Relaxed structures from a DFT study of O at the Σ11 (332)[1-10] symmetric tilt grain boundary in bcc Mo

They can include metastable forms and reference structures, such as a clean host or a free molecule. Learned potentials proposed many of the starting structures, and made any amorphous part.

A periodic cell (Mo151O), relaxed in r2SCAN with the first 24 atoms held:
152
Lattice="8.9117 5.225 0 -8.9117 5.225 0 0 0 25.9668" pbc="T T T"
Mo 0 1.098 0.653
Mo -4.456 6.323 0.653
Mo 0 6.323 0.653
Mo 4.456 6.323 0.653
Mo -6.684 4.911 0.96
Mo -2.228 4.911 0.96
Mo 2.228 4.911 0.96
Mo 6.684 4.911 0.96
Mo -4.456 3.46 1.868
Mo 0 3.46 1.868
Mo 4.456 3.46 1.868
Mo 0 8.685 1.868
Mo 0 0.848 24.099
Mo -4.456 6.073 24.099
Mo 0 6.073 24.099
Mo 4.456 6.073 24.099
Mo -2.228 2.299 25.007
Mo 2.228 2.299 25.007
Mo -2.228 7.524 25.007
Mo 2.228 7.524 25.007
Mo -4.456 3.711 25.314
Mo 0 3.711 25.314
Mo 4.456 3.711 25.314
Mo 0 8.936 25.314
Mo -2.229 2.029 2.461
Mo 2.228 2.029 2.461
Mo -2.229 7.254 2.462
Mo 2.227 7.254 2.462
Mo 0.003 0.587 3.157
Mo -4.456 5.812 3.155
Mo -0.001 5.811 3.156
Mo 4.456 5.809 3.156
Mo -6.683 4.402 3.794
Mo -2.228 4.402 3.795
Mo 2.228 4.398 3.794
Mo 6.686 4.4 3.795
Mo -4.455 2.971 4.503
Mo 0.001 2.969 4.502
Mo 4.456 2.969 4.502
Mo -0.001 8.195 4.502
Mo -2.225 1.545 5.152
Mo 2.238 1.545 5.161
Mo -2.232 6.771 5.16
Mo 2.23 6.77 5.153
Mo 0.004 0.117 5.836
Mo -4.455 5.341 5.837
Mo -0.001 5.342 5.837
Mo 4.457 5.336 5.83
Mo -6.678 3.915 6.506
Mo -2.229 3.915 6.505
Mo 2.233 3.91 6.506
Mo -2.228 9.136 6.505
Mo 0.009 2.487 7.175
Mo -4.452 7.704 7.203
Mo -0.003 7.712 7.175
Mo 4.461 7.715 7.175
Mo -6.662 6.286 7.875
Mo -2.246 6.287 7.873
Mo 2.236 6.281 7.86
Mo 6.68 6.28 7.858
Mo 4.46 4.846 8.497
Mo -4.453 4.883 8.528
Mo 0.004 4.853 8.498
Mo 0.005 10.077 8.499
Mo -2.224 3.428 9.21
Mo 2.253 3.417 9.229
Mo -2.244 8.642 9.23
Mo 2.234 8.651 9.21
Mo 0.012 1.996 9.834
Mo -0.006 7.221 9.833
Mo 4.462 7.288 9.85
Mo -4.452 7.215 10.013
Mo 2.238 5.798 10.54
Mo 6.682 5.798 10.541
Mo -6.674 5.776 10.57
Mo -2.227 5.774 10.567
Mo 0.033 4.325 11.091
Mo 4.46 4.489 11.067
Mo -0.021 9.55 11.092
Mo -4.451 4.438 11.155
Mo -2.205 2.953 12.035
Mo 2.212 8.177 12.027
O 4.461 2.673 12.124
Mo 2.237 2.786 12.224
Mo -2.228 8.012 12.232
Mo -0.006 1.477 12.319
Mo 0.011 6.701 12.317
Mo 4.458 6.812 12.355
Mo -4.46 4.109 13.622
Mo 0.054 4.131 13.602
Mo 4.456 4.228 13.603
Mo -0.057 9.356 13.604
Mo -6.663 5.531 13.886
Mo -2.25 5.528 13.889
Mo 2.241 5.595 14.006
Mo 6.667 5.597 14.005
Mo -4.458 6.949 14.66
Mo 0.007 1.77 14.822
Mo -0.012 6.995 14.82
Mo 4.455 6.996 14.878
Mo -2.216 3.2 15.421
Mo 2.261 3.172 15.39
Mo -2.263 8.397 15.389
Mo 2.212 8.425 15.419
Mo -0.006 4.64 16.111
Mo 4.455 4.615 16.117
Mo -4.457 4.664 16.105
Mo 0.004 9.865 16.111
Mo -6.673 6.052 16.725
Mo -2.242 6.053 16.725
Mo 2.224 6.044 16.762
Mo 6.684 6.043 16.763
Mo -4.456 7.475 17.417
Mo 0.009 2.258 17.456
Mo -0.01 7.483 17.455
Mo 4.456 7.477 17.467
Mo -2.229 3.68 18.109
Mo 2.23 3.674 18.105
Mo -2.231 8.899 18.104
Mo 2.225 8.905 18.108
Mo -4.457 5.108 18.776
Mo -0.003 5.108 18.784
Mo 4.455 5.098 18.794
Mo 0.004 10.332 18.784
Mo -2.227 1.309 19.462
Mo -6.677 6.533 19.454
Mo -2.237 6.532 19.454
Mo 2.225 6.534 19.462
Mo -4.457 2.736 20.137
Mo 0 2.732 20.132
Mo 4.455 2.729 20.131
Mo -0.002 7.959 20.132
Mo -6.683 4.164 20.811
Mo -2.229 4.164 20.811
Mo 2.226 4.159 20.812
Mo 6.685 4.159 20.812
Mo 0.001 0.36 21.462
Mo -4.458 5.585 21.464
Mo -0.005 5.585 21.462
Mo 4.454 5.582 21.464
Mo -2.227 1.79 22.173
Mo 2.228 1.79 22.17
Mo -2.227 7.016 22.17
Mo 2.227 7.015 22.173
Mo -4.457 3.2 22.81
Mo -0.001 3.199 22.812
Mo 4.455 3.198 22.812
Mo 0 8.424 22.812
Mo -6.685 4.645 23.507
Mo -2.229 4.645 23.507
Mo 2.227 4.645 23.506
Mo 6.683 4.645 23.507

A periodic cell (Mo152O), relaxed in r2SCAN with the first 24 atoms held:
153
Lattice="8.9117 5.225 0 -8.9117 5.225 0 0 0 25.9668" pbc="T T T"
Mo 0 1.098 0.653
Mo -4.456 6.323 0.653
Mo 0 6.323 0.653
Mo 4.456 6.323 0.653
Mo -6.684 4.911 0.96
Mo -2.228 4.911 0.96
Mo 2.228 4.911 0.96
Mo 6.684 4.911 0.96
Mo -4.456 3.46 1.868
Mo 0 3.46 1.868
Mo 4.456 3.46 1.868
Mo 0 8.685 1.868
Mo 0 0.848 24.099
Mo -4.456 6.073 24.099
Mo 0 6.073 24.099
Mo 4.456 6.073 24.099
Mo -2.228 2.299 25.007
Mo 2.228 2.299 25.007
Mo -2.228 7.524 25.007
Mo 2.228 7.524 25.007
Mo -4.456 3.711 25.314
Mo 0 3.711 25.314
Mo 4.456 3.711 25.314
Mo 0 8.936 25.314
Mo -2.24 2.021 2.439
Mo 2.217 2.023 2.442
Mo -2.238 7.247 2.442
Mo 2.216 7.247 2.444
Mo -0.021 0.577 3.141
Mo -4.476 5.803 3.142
Mo -0.023 5.803 3.141
Mo 4.434 5.803 3.142
Mo -6.705 4.39 3.772
Mo -2.25 4.392 3.772
Mo 2.203 4.388 3.773
Mo 6.663 4.388 3.772
Mo -4.487 2.956 4.479
Mo -0.034 2.953 4.475
Mo 4.426 2.953 4.477
Mo -0.03 8.179 4.481
Mo -2.265 1.527 5.121
Mo 2.193 1.526 5.123
Mo -2.264 6.753 5.125
Mo 2.192 6.753 5.124
Mo -0.043 0.093 5.8
Mo -4.496 5.321 5.805
Mo -0.04 5.324 5.803
Mo 4.409 5.32 5.793
Mo -2.279 3.891 6.47
Mo 2.179 3.889 6.465
Mo -2.274 9.114 6.469
Mo 2.184 9.114 6.471
Mo -0.061 2.461 7.13
Mo -4.505 7.685 7.138
Mo -0.05 7.683 7.141
Mo 4.403 7.685 7.14
Mo -6.746 6.246 7.816
Mo 6.604 6.244 7.801
Mo -2.278 6.258 7.82
Mo 2.172 6.255 7.824
Mo -4.512 4.83 8.472
Mo -0.074 4.829 8.463
Mo 4.395 4.831 8.453
Mo -0.06 10.05 8.462
Mo -2.315 3.392 9.164
Mo 2.147 3.388 9.15
Mo -2.283 8.619 9.172
Mo 2.172 8.609 9.166
Mo -0.145 1.955 9.749
Mo -4.499 7.189 9.774
Mo -0.052 7.206 9.815
Mo 4.395 7.204 9.819
Mo -6.759 5.745 10.51
Mo -2.303 5.793 10.54
Mo 2.163 5.773 10.496
Mo 6.604 5.761 10.506
Mo -4.533 4.338 11.09
Mo -0.136 4.337 11.069
Mo 4.423 4.334 11.05
Mo -0.056 9.547 11.078
Mo 1.894 2.753 11.73
Mo -2.324 2.911 12.023
Mo 2.21 8.131 12.019
Mo -2.177 8.115 12.056
Mo -0.141 1.47 12.334
Mo 0.004 6.716 12.324
Mo 4.395 6.707 12.344
Mo -4.463 6.792 12.372
O 3.465 3.368 12.592
Mo -4.395 4.216 13.62
Mo 0.098 4.177 13.619
Mo 0.078 9.401 13.631
Mo 4.713 4.237 13.791
Mo -6.612 5.597 14.004
Mo -2.145 5.577 13.989
Mo 6.801 5.667 14.039
Mo 2.277 5.673 14.125
Mo 0.076 7.05 14.846
Mo 0.119 1.835 14.872
Mo -4.346 7.004 14.936
Mo 4.553 7.075 14.863
Mo 2.338 3.248 15.507
Mo -2.137 3.252 15.454
Mo -2.118 8.454 15.495
Mo 2.31 8.483 15.454
Mo -4.383 4.679 16.16
Mo 0.065 4.681 16.152
Mo 4.545 4.698 16.221
Mo 0.077 9.912 16.152
Mo -6.61 6.088 16.806
Mo -2.145 6.082 16.805
Mo 2.29 6.106 16.801
Mo 6.767 6.102 16.806
Mo 0.069 2.297 17.498
Mo -4.379 7.515 17.529
Mo 0.069 7.519 17.497
Mo 4.522 7.525 17.498
Mo 2.286 3.714 18.143
Mo 2.286 8.944 18.149
Mo -2.17 3.717 18.151
Mo -2.16 8.94 18.162
Mo -4.398 5.134 18.827
Mo 0.057 5.139 18.823
Mo 4.513 5.147 18.845
Mo 0.057 10.362 18.826
Mo -2.176 1.341 19.496
Mo 2.275 1.334 19.5
Mo -2.174 6.559 19.501
Mo 2.274 6.56 19.497
Mo -4.416 2.762 20.169
Mo 0.043 2.759 20.164
Mo 4.495 2.758 20.17
Mo 0.044 7.982 20.167
Mo -6.647 4.183 20.842
Mo -2.19 4.183 20.842
Mo 2.263 4.183 20.846
Mo 6.722 4.183 20.847
Mo 0.029 0.376 21.487
Mo -4.427 5.602 21.489
Mo 0.028 5.6 21.489
Mo 4.487 5.603 21.486
Mo -2.205 1.806 22.193
Mo 2.249 1.804 22.195
Mo -2.205 7.03 22.195
Mo 2.25 7.031 22.194
Mo -4.436 3.209 22.827
Mo 0.019 3.208 22.828
Mo 4.476 3.209 22.829
Mo 0.021 8.434 22.828
Mo -6.674 4.653 23.522
Mo -2.218 4.652 23.523
Mo 2.238 4.653 23.52
Mo 6.694 4.654 23.521

A periodic cell (Mo152O), relaxed in r2SCAN with the first 24 atoms held:
153
Lattice="8.9117 5.225 0 -8.9117 5.225 0 0 0 25.9668" pbc="T T T"
Mo 0 1.098 0.653
Mo -4.456 6.323 0.653
Mo 0 6.323 0.653
Mo 4.456 6.323 0.653
Mo -6.684 4.911 0.96
Mo -2.228 4.911 0.96
Mo 2.228 4.911 0.96
Mo 6.684 4.911 0.96
Mo -4.456 3.46 1.868
Mo 0 3.46 1.868
Mo 4.456 3.46 1.868
Mo 0 8.685 1.868
Mo 0 0.848 24.099
Mo -4.456 6.073 24.099
Mo 0 6.073 24.099
Mo 4.456 6.073 24.099
Mo -2.228 2.299 25.007
Mo 2.228 2.299 25.007
Mo -2.228 7.524 25.007
Mo 2.228 7.524 25.007
Mo -4.456 3.711 25.314
Mo 0 3.711 25.314
Mo 4.456 3.711 25.314
Mo 0 8.936 25.314
Mo -2.226 1.998 2.443
Mo 2.232 1.999 2.437
Mo -2.226 7.228 2.442
Mo 2.227 7.223 2.443
Mo -4.456 5.78 3.146
Mo 0.004 5.778 3.15
Mo 0.005 0.553 3.151
Mo 4.458 5.777 3.15
Mo 2.231 4.349 3.784
Mo -6.681 4.356 3.781
Mo -2.221 4.354 3.776
Mo 6.688 4.353 3.784
Mo -4.455 2.912 4.478
Mo 0.012 2.909 4.478
Mo 4.457 2.915 4.482
Mo 0.002 8.14 4.486
Mo -2.222 1.475 5.139
Mo -2.218 6.703 5.138
Mo 2.233 6.705 5.143
Mo 2.228 1.475 5.152
Mo 0.006 0.04 5.814
Mo -4.447 5.266 5.799
Mo 0.006 5.264 5.815
Mo 4.457 5.26 5.811
Mo -2.193 3.815 6.455
Mo 2.231 3.826 6.483
Mo -2.232 9.049 6.488
Mo 2.228 9.047 6.484
Mo -4.45 7.615 7.146
Mo 4.462 7.609 7.14
Mo 0.015 2.384 7.154
Mo 0.005 7.621 7.159
Mo -2.216 6.173 7.842
Mo 2.226 6.179 7.839
Mo 6.681 6.17 7.84
Mo -6.707 6.177 7.868
Mo -4.326 4.709 8.366
Mo 0 4.756 8.482
Mo 4.444 4.753 8.479
Mo -0.053 9.976 8.471
Mo -2.202 3.295 9.197
Mo 2.212 3.352 9.189
Mo -2.278 8.511 9.212
Mo 2.182 8.549 9.229
O -5.868 5.238 9.646
Mo 0.012 1.859 9.784
Mo -4.487 7.11 9.79
Mo -0.006 7.078 9.782
Mo 4.46 7.065 9.756
Mo 6.66 5.654 10.63
Mo -2.236 5.606 10.664
Mo 2.213 5.67 10.661
Mo -4.476 4.148 10.953
Mo 0.004 4.191 11.01
Mo 4.427 4.191 11.001
Mo -0.08 9.395 10.99
Mo -6.789 5.445 11.529
Mo -0.015 1.525 12.308
Mo -0.033 6.728 12.303
Mo -4.497 6.758 12.322
Mo 4.444 6.752 12.284
Mo -2.25 2.918 12.6
Mo 2.207 3.007 12.642
Mo -2.254 8.113 12.613
Mo 2.203 8.133 12.67
Mo -4.462 4.337 13.504
Mo -0.026 4.337 13.544
Mo 4.454 4.342 13.541
Mo -0.027 9.549 13.546
Mo -2.254 5.75 14.107
Mo 2.215 5.753 14.103
Mo 6.676 5.752 14.098
Mo -6.708 5.752 14.173
Mo -0.019 1.961 14.823
Mo -4.466 7.184 14.822
Mo -0.013 7.181 14.814
Mo 4.442 7.185 14.799
Mo -2.246 3.356 15.454
Mo 2.216 3.36 15.461
Mo -2.241 8.577 15.458
Mo 2.222 8.573 15.455
Mo -0.014 4.777 16.149
Mo 4.448 4.78 16.145
Mo -4.463 4.776 16.156
Mo -0.013 10.002 16.16
Mo -6.692 6.185 16.816
Mo -2.238 6.187 16.799
Mo 2.219 6.185 16.802
Mo 6.672 6.187 16.795
Mo -0.01 2.382 17.49
Mo -4.464 7.607 17.489
Mo -0.007 7.604 17.48
Mo 4.445 7.604 17.48
Mo -2.236 3.789 18.147
Mo 2.22 3.796 18.145
Mo -2.239 9.016 18.147
Mo 2.22 9.015 18.153
Mo -4.458 5.206 18.817
Mo -0.009 5.209 18.821
Mo 4.449 5.21 18.818
Mo -0.014 10.432 18.82
Mo -2.236 1.401 19.492
Mo 2.22 1.4 19.496
Mo -2.235 6.625 19.493
Mo 2.219 6.628 19.495
Mo -4.463 2.81 20.157
Mo -0.007 2.811 20.157
Mo 4.449 2.81 20.156
Mo -0.008 8.035 20.157
Mo -6.689 4.232 20.836
Mo -2.234 4.23 20.838
Mo 2.222 4.231 20.837
Mo 6.676 4.23 20.838
Mo -0.007 0.414 21.487
Mo -4.462 5.639 21.488
Mo -0.007 5.639 21.486
Mo 4.45 5.639 21.483
Mo -2.231 1.838 22.189
Mo 2.224 1.838 22.19
Mo -2.232 7.062 22.189
Mo 2.224 7.062 22.189
Mo -4.461 3.231 22.824
Mo -0.004 3.232 22.825
Mo 4.451 3.232 22.825
Mo -0.004 8.457 22.824
Mo -6.687 4.668 23.521
Mo -2.23 4.669 23.519
Mo 2.226 4.669 23.517
Mo 6.681 4.669 23.519

A periodic cell (Mo152O), relaxed in r2SCAN with the first 24 atoms held:
153
Lattice="8.9117 5.225 0 -8.9117 5.225 0 0 0 25.9668" pbc="T T T"
Mo 0 1.098 0.653
Mo -4.456 6.323 0.653
Mo 0 6.323 0.653
Mo 4.456 6.323 0.653
Mo -6.684 4.911 0.96
Mo -2.228 4.911 0.96
Mo 2.228 4.911 0.96
Mo 6.684 4.911 0.96
Mo -4.456 3.46 1.868
Mo 0 3.46 1.868
Mo 4.456 3.46 1.868
Mo 0 8.685 1.868
Mo 0 0.848 24.099
Mo -4.456 6.073 24.099
Mo 0 6.073 24.099
Mo 4.456 6.073 24.099
Mo -2.228 2.299 25.007
Mo 2.228 2.299 25.007
Mo -2.228 7.524 25.007
Mo 2.228 7.524 25.007
Mo -4.456 3.711 25.314
Mo 0 3.711 25.314
Mo 4.456 3.711 25.314
Mo 0 8.936 25.314
Mo -2.23 7.258 2.448
Mo 2.229 7.258 2.448
Mo -2.228 2.029 2.451
Mo 2.228 2.029 2.451
Mo 0.001 0.588 3.141
Mo -4.455 5.812 3.146
Mo 0 5.814 3.14
Mo 4.456 5.813 3.145
Mo -6.686 4.405 3.782
Mo -2.231 4.406 3.774
Mo 2.232 4.407 3.774
Mo 6.688 4.405 3.782
Mo -4.457 2.973 4.488
Mo 0 2.974 4.478
Mo 4.457 2.973 4.488
Mo 0 8.203 4.482
Mo -2.229 1.55 5.13
Mo 2.236 1.55 5.13
Mo -2.227 6.777 5.133
Mo 2.232 6.778 5.133
Mo 0.002 0.12 5.822
Mo -4.463 5.346 5.814
Mo 4.466 5.346 5.814
Mo 0.002 5.353 5.793
Mo -6.68 3.917 6.487
Mo -2.234 3.927 6.474
Mo 2.239 3.927 6.476
Mo -2.227 9.143 6.487
Mo 0.005 2.507 7.112
Mo 0.006 7.734 7.135
Mo -4.445 7.718 7.162
Mo 4.455 7.717 7.162
Mo -6.678 6.287 7.832
Mo -2.242 6.282 7.822
Mo 2.247 6.283 7.822
Mo 6.684 6.289 7.832
Mo 0.004 4.918 8.433
Mo -4.472 4.858 8.494
Mo 4.481 4.858 8.494
Mo 0.007 10.056 8.46
Mo -2.246 3.45 9.176
Mo 2.256 3.449 9.177
Mo -2.22 8.616 9.21
Mo 2.232 8.613 9.212
Mo 0.003 2.264 9.698
Mo -4.467 7.227 9.838
Mo 0.003 7.158 9.782
Mo 4.479 7.228 9.839
O 0.028 0.46 10.477
Mo -2.238 5.78 10.546
Mo 2.248 5.78 10.546
Mo -6.681 5.79 10.553
Mo 6.693 5.789 10.554
Mo -4.462 4.345 11.116
Mo 4.475 4.347 11.114
Mo 0.006 4.352 11.087
Mo -0.008 9.137 11.295
Mo -2.213 2.928 12.069
Mo 2.22 2.931 12.065
Mo -2.271 8.053 12.092
Mo 2.274 8.06 12.084
Mo -0.002 1.499 12.32
Mo -4.497 6.705 12.337
Mo 4.498 6.707 12.338
Mo 0.003 6.582 12.388
Mo -4.464 4.127 13.644
Mo 0.001 4.113 13.64
Mo 4.462 4.127 13.642
Mo 0.002 9.343 13.709
Mo -2.242 5.535 13.99
Mo 2.243 5.536 13.991
Mo -6.678 5.562 14.001
Mo 6.68 5.56 13.997
Mo 0 1.771 14.835
Mo -4.446 6.997 14.853
Mo 0 6.979 14.876
Mo 4.446 6.996 14.854
Mo -2.234 3.193 15.456
Mo 2.235 3.194 15.458
Mo -2.229 8.42 15.463
Mo 2.229 8.42 15.464
Mo -4.454 4.639 16.151
Mo 0 4.629 16.154
Mo 4.456 4.639 16.151
Mo 0 9.862 16.18
Mo -2.23 6.047 16.789
Mo 2.229 6.047 16.79
Mo -6.686 6.052 16.783
Mo 6.684 6.052 16.782
Mo 0.001 2.257 17.492
Mo -4.455 7.479 17.491
Mo 0.001 7.477 17.497
Mo 4.457 7.479 17.491
Mo -2.231 3.678 18.14
Mo 2.229 3.678 18.14
Mo -2.232 8.901 18.145
Mo 2.231 8.901 18.144
Mo -4.456 5.105 18.815
Mo 0 5.105 18.817
Mo 4.458 5.105 18.816
Mo 0 10.329 18.82
Mo -2.229 1.306 19.486
Mo 2.229 1.306 19.487
Mo -2.228 6.532 19.489
Mo 2.227 6.532 19.489
Mo -4.455 2.732 20.159
Mo -0.001 2.732 20.154
Mo 4.454 2.732 20.159
Mo -0.001 7.956 20.159
Mo -6.683 4.161 20.837
Mo -2.228 4.16 20.835
Mo 2.228 4.16 20.835
Mo 6.683 4.161 20.837
Mo -0.001 0.359 21.483
Mo -4.457 5.583 21.482
Mo -0.002 5.582 21.482
Mo 4.454 5.584 21.482
Mo -2.227 1.791 22.189
Mo 2.227 1.791 22.189
Mo -2.228 7.015 22.189
Mo 2.228 7.014 22.189
Mo -4.456 3.199 22.824
Mo -0.001 3.199 22.824
Mo 4.454 3.198 22.824
Mo -0.001 8.424 22.824
Mo -6.684 4.644 23.519
Mo -2.228 4.645 23.52
Mo 2.227 4.645 23.519
Mo 6.683 4.644 23.518

A periodic cell (Mo151O), relaxed in r2SCAN with the first 24 atoms held:
152
Lattice="8.9117 5.225 0 -8.9117 5.225 0 0 0 25.9668" pbc="T T T"
Mo 0 1.098 0.653
Mo -4.456 6.323 0.653
Mo 0 6.323 0.653
Mo 4.456 6.323 0.653
Mo -6.684 4.911 0.96
Mo -2.228 4.911 0.96
Mo 2.228 4.911 0.96
Mo 6.684 4.911 0.96
Mo -4.456 3.46 1.868
Mo 0 3.46 1.868
Mo 4.456 3.46 1.868
Mo 0 8.685 1.868
Mo 0 0.848 24.099
Mo -4.456 6.073 24.099
Mo 0 6.073 24.099
Mo 4.456 6.073 24.099
Mo -2.228 2.299 25.007
Mo 2.228 2.299 25.007
Mo -2.228 7.524 25.007
Mo 2.228 7.524 25.007
Mo -4.456 3.711 25.314
Mo 0 3.711 25.314
Mo 4.456 3.711 25.314
Mo 0 8.936 25.314
Mo -2.228 7.254 2.447
Mo -2.229 2.03 2.456
Mo 2.229 2.027 2.452
Mo 2.225 7.254 2.451
Mo -0.001 0.587 3.149
Mo 4.456 5.811 3.149
Mo -4.451 5.813 3.154
Mo -0.004 5.813 3.153
Mo -6.684 4.402 3.785
Mo -2.228 4.405 3.79
Mo 2.229 4.402 3.786
Mo 6.683 4.398 3.784
Mo -4.459 2.973 4.492
Mo 0.002 2.972 4.492
Mo 4.456 2.969 4.494
Mo -0.001 8.195 4.494
Mo 2.227 1.548 5.139
Mo -2.225 1.556 5.144
Mo 2.233 6.772 5.139
Mo -2.226 6.774 5.157
Mo -0.003 0.121 5.817
Mo -4.455 5.342 5.82
Mo 0.001 5.342 5.82
Mo 4.462 5.347 5.817
Mo -6.681 3.916 6.496
Mo -2.227 3.926 6.493
Mo 2.229 3.916 6.496
Mo 6.686 3.924 6.489
Mo 0.006 2.498 7.166
Mo -4.454 7.715 7.154
Mo 0.008 7.716 7.154
Mo 4.457 7.723 7.166
Mo -6.68 6.277 7.832
Mo 2.231 6.277 7.832
Mo 6.687 6.311 7.839
Mo -2.226 6.291 7.862
Mo -4.43 4.874 8.498
Mo -0.019 4.876 8.496
Mo 4.463 4.878 8.485
Mo 0.005 10.103 8.486
Mo 2.248 3.417 9.19
Mo -2.223 3.454 9.231
Mo 2.22 8.641 9.191
Mo -2.222 8.66 9.154
Mo 0.023 2.012 9.826
Mo 4.443 7.237 9.827
Mo -4.462 7.251 9.8
Mo 0.017 7.251 9.801
Mo -6.643 5.799 10.549
Mo 2.2 5.798 10.548
Mo 6.691 5.828 10.513
Mo -4.48 4.324 11.072
Mo 0.039 4.322 11.073
Mo 4.427 4.363 11.082
Mo 0.043 9.588 11.085
Mo -2.223 2.914 11.986
Mo 2.248 2.866 12.067
Mo 2.219 8.09 12.07
Mo -2.224 8.53 12.077
O -2.223 6.521 12.211
Mo 0.003 1.488 12.33
Mo -4.267 6.66 12.282
Mo -0.183 6.658 12.28
Mo 4.461 6.712 12.332
Mo -4.442 4.115 13.611
Mo -0.015 4.115 13.613
Mo 4.454 4.122 13.607
Mo 0.002 9.347 13.609
Mo -6.668 5.543 13.944
Mo 2.214 5.543 13.945
Mo 6.684 5.541 13.986
Mo -2.227 5.536 14.068
Mo 0.007 1.763 14.848
Mo -4.506 6.998 14.829
Mo 0.05 6.998 14.828
Mo 4.449 6.99 14.848
Mo 2.223 3.189 15.43
Mo -2.227 8.411 15.442
Mo 2.234 8.413 15.43
Mo -2.228 3.181 15.456
Mo -4.464 4.633 16.134
Mo 0.008 4.631 16.134
Mo 4.453 4.634 16.127
Mo 0.005 9.859 16.127
Mo -6.687 6.037 16.766
Mo -2.228 6.045 16.758
Mo 2.229 6.035 16.765
Mo 6.684 6.044 16.768
Mo 0.004 2.248 17.476
Mo -4.458 7.475 17.472
Mo 0.004 7.475 17.471
Mo 4.454 7.473 17.477
Mo -2.229 3.674 18.125
Mo 2.228 3.672 18.126
Mo -2.228 8.896 18.121
Mo 2.226 8.898 18.125
Mo -4.455 5.103 18.802
Mo 0 5.103 18.802
Mo 4.456 5.1 18.801
Mo 0 10.325 18.802
Mo -6.685 6.527 19.476
Mo -2.228 6.529 19.477
Mo 2.228 6.527 19.476
Mo 6.683 6.526 19.474
Mo -4.458 2.729 20.145
Mo 0 2.729 20.145
Mo 4.454 2.73 20.146
Mo -0.001 7.955 20.146
Mo -6.684 4.158 20.825
Mo -2.228 4.158 20.826
Mo 2.228 4.158 20.824
Mo 6.684 4.158 20.825
Mo -0.001 0.356 21.474
Mo -4.458 5.58 21.473
Mo 0 5.58 21.474
Mo 4.454 5.581 21.474
Mo -2.228 1.788 22.181
Mo 2.228 1.788 22.181
Mo -2.227 7.013 22.179
Mo 2.228 7.013 22.181
Mo -4.457 3.197 22.819
Mo 0 3.197 22.818
Mo 4.454 3.196 22.817
Mo -0.001 8.422 22.817
Mo -6.685 4.643 23.514
Mo -2.229 4.643 23.512
Mo 2.228 4.643 23.514
Mo 6.683 4.643 23.512
